Relaxed crystal structures

Y2PdSe (Cmcm), relaxed in r2SCAN+rVV10:
{"group": "Cmcm", "cell": {"a": 3.861, "b": 22.62, "c": 4.23}, "sites": [["Y", "4c", 0, 0.0637, 0.25], ["Y", "4c", 0, 0.3203, 0.25], ["Pd", "4c", 0, 0.456, 0.25], ["Se", "4c", 0, 0.1925, 0.25]]}

Y2BiSe (R-3m), relaxed in r2SCAN+rVV10:
{"group": "R-3m", "cell": {"a": 4.253, "c": 20.88}, "sites": [["Y", "6c", 0, 0, 0.2437], ["Bi", "3a", 0, 0, 0], ["Se", "3b", 0, 0, 0.5]]}

Pd2AsSe (P21/c), relaxed in r2SCAN+rVV10:
{"group": "P2_1/c", "cell": {"a": 7.93, "b": 6.262, "c": 5.798, "beta": 96.35}, "sites": [["Pd", "4e", 0.1148, 0.2053, 0.003], ["Pd", "4e", 0.3378, 0.7208, 0.5601], ["As", "4e", 0.1112, 0.5831, 0.8172], ["Se", "4e", 0.3668, 0.0751, 0.7706]]}

Pd2AsSe (P-6m2), relaxed in r2SCAN+rVV10:
{"group": "P-6m2", "cell": {"a": 3.785, "c": 5.723}, "sites": [["Pd", "2g", 0, 0, 0.2385], ["As", "1c", "1/3", "2/3", 0], ["Se", "1f", "2/3", "1/3", 0.5]]}

Pt2AsSe (P-6m2), relaxed in r2SCAN+rVV10:
{"group": "P-6m2", "cell": {"a": 3.846, "c": 5.638}, "sites": [["Pt", "2g", 0, 0, 0.2404], ["As", "1c", "1/3", "2/3", 0], ["Se", "1f", "2/3", "1/3", 0.5]]}

Y2PdSe (R-3m), relaxed in r2SCAN+rVV10:
{"group": "R-3m", "cell": {"a": 3.972, "c": 21.162}, "sites": [["Y", "6c", 0, 0, 0.2545], ["Pd", "3a", 0, 0, 0], ["Se", "3b", 0, 0, 0.5]]}
